Relaxed structures: Fm-3m Ag(100) on Pa-3 PtAs2(100)

4 cells of Ag(100) on 1 of PtAs2(100), with [01-1] along [010]; the film is strained by +3.9% and +3.9% in the plane and −5.4% along its normal. The learned potential PET-MAD placed the film on the substrate, for up to three pairs of terminations. DFT then relaxed up to 6 Å on each side of the interface, with the rest of the substrate held and the rest of the film rigid, and the same atoms of each slab alone.

The interface (24 Ag, 32 As and 16 Pt atoms), relaxed in r2SCAN+rVV10:
72
Lattice="5.9958 0 0 0 5.9958 0 0 0 48" pbc="T T F"
As 5.226 0.824 7.074
As 3.763 3.82 7.073
Pt 3.057 0.02 7.854
Pt 5.935 3.022 7.853
As 2.292 2.333 8.311
As 0.704 5.333 8.31
As 5.29 2.29 10.065
As 3.699 5.289 10.069
Pt 2.99 2.991 10.715
Pt 0.005 5.99 10.716
As 2.287 0.707 11.406
As 0.707 3.704 11.404
As 5.299 0.697 13.015
As 3.695 3.695 13.015
Pt 2.998 0 13.712
Pt 0 2.998 13.712
As 2.301 2.301 14.41
As 0.697 5.299 14.41
As 5.299 2.301 16.013
As 3.695 5.299 16.013
Pt 0 0 16.71
Pt 2.998 2.998 16.71
As 2.301 0.697 17.408
As 0.697 3.695 17.408
As 5.299 0.697 19.011
As 3.695 3.695 19.011
Pt 2.998 0 19.708
Pt 0 2.998 19.708
As 2.301 2.301 20.405
As 0.697 5.299 20.405
As 5.299 2.301 22.009
As 3.695 5.299 22.009
Pt 0 0 22.706
Pt 2.998 2.998 22.706
As 2.301 0.697 23.403
As 0.697 3.695 23.403
As 5.296 0.691 25.011
As 3.696 3.689 25.012
Pt 5.993 2.984 25.696
Pt 2.999 5.983 25.697
As 2.29 2.28 26.376
As 0.706 5.277 26.376
As 5.27 2.323 28.048
As 3.72 5.32 28.048
Pt 0.011 0.041 28.643
Pt 2.983 3.039 28.643
As 2.257 0.762 29.324
As 0.736 3.761 29.327
Ag 5.923 2.005 31.256
Ag 3.028 5.008 31.267
Ag 3.056 2.123 31.392
Ag 5.895 5.115 31.387
Ag 1.49 0.565 33.244
Ag 1.461 3.561 33.245
Ag 4.476 0.568 33.278
Ag 4.478 3.566 33.28
Ag 2.97 2.063 35.178
Ag 5.981 2.062 35.188
Ag 2.969 5.061 35.186
Ag 5.981 5.061 35.18
Ag 1.478 0.564 37.111
Ag 4.475 0.564 37.111
Ag 1.478 3.562 37.111
Ag 4.475 3.562 37.111
Ag 2.974 2.062 39.052
Ag 5.972 2.062 39.052
Ag 2.974 5.06 39.052
Ag 5.972 5.06 39.052
Ag 1.474 0.565 40.939
Ag 4.471 0.565 40.939
Ag 1.474 3.563 40.939
Ag 4.471 3.563 40.939

The slab of Pa-3 PtAs2(100) alone (32 As and 16 Pt atoms), relaxed in r2SCAN+rVV10:
48
Lattice="5.9958 0 0 0 5.9958 0 0 0 35.84" pbc="T T F"
As 5.226 0.824 6.783
As 3.763 3.82 6.781
Pt 3.057 0.02 7.563
Pt 5.935 3.022 7.561
As 2.292 2.333 8.019
As 0.704 5.333 8.018
As 5.29 2.29 9.773
As 3.699 5.289 9.777
Pt 2.99 2.991 10.424
Pt 0.005 5.99 10.424
As 2.287 0.707 11.114
As 0.707 3.704 11.112
As 5.299 0.697 12.724
As 3.695 3.695 12.724
Pt 2.998 0 13.421
Pt 0 2.998 13.421
As 2.301 2.301 14.118
As 0.697 5.299 14.118
As 5.299 2.301 15.721
As 3.695 5.299 15.721
Pt 0 0 16.419
Pt 2.998 2.998 16.419
As 2.301 0.697 17.116
As 0.697 3.695 17.116
As 5.299 0.697 18.719
As 3.695 3.695 18.719
Pt 2.998 0 19.416
Pt 0 2.998 19.416
As 2.301 2.301 20.114
As 0.697 5.299 20.114
As 5.299 2.301 21.717
As 3.695 5.299 21.717
Pt 0 0 22.414
Pt 2.998 2.998 22.414
As 2.301 0.697 23.112
As 0.697 3.695 23.112
As 5.295 0.704 24.725
As 3.699 3.701 24.725
Pt 3.008 0.005 25.421
Pt 5.985 3.004 25.421
As 2.294 2.282 26.093
As 0.704 5.28 26.093
As 5.307 2.47 27.798
As 3.686 5.468 27.798
Pt 0.05 0.155 28.239
Pt 2.948 3.153 28.239
As 2.234 0.974 29.067
As 0.763 3.972 29.067

The strained slab of Fm-3m Ag(100) alone (24 Ag atoms), relaxed in r2SCAN+rVV10:
24
Lattice="5.9958 0 0 0 5.9958 0 0 0 23.04" pbc="T T F"
Ag 2.975 2.057 6.732
Ag 5.973 2.057 6.732
Ag 2.975 5.055 6.732
Ag 5.973 5.055 6.732
Ag 1.478 0.557 8.62
Ag 4.476 0.557 8.62
Ag 1.478 3.555 8.62
Ag 4.476 3.555 8.62
Ag 2.977 2.055 10.56
Ag 5.975 2.055 10.56
Ag 2.977 5.053 10.56
Ag 5.975 5.053 10.56
Ag 1.479 0.556 12.48
Ag 4.477 0.556 12.48
Ag 1.479 3.554 12.48
Ag 4.477 3.554 12.48
Ag 2.976 2.054 14.42
Ag 5.974 2.054 14.42
Ag 2.976 5.052 14.42
Ag 5.974 5.052 14.42
Ag 1.475 0.557 16.308
Ag 4.473 0.557 16.308
Ag 1.475 3.555 16.308
Ag 4.473 3.555 16.308
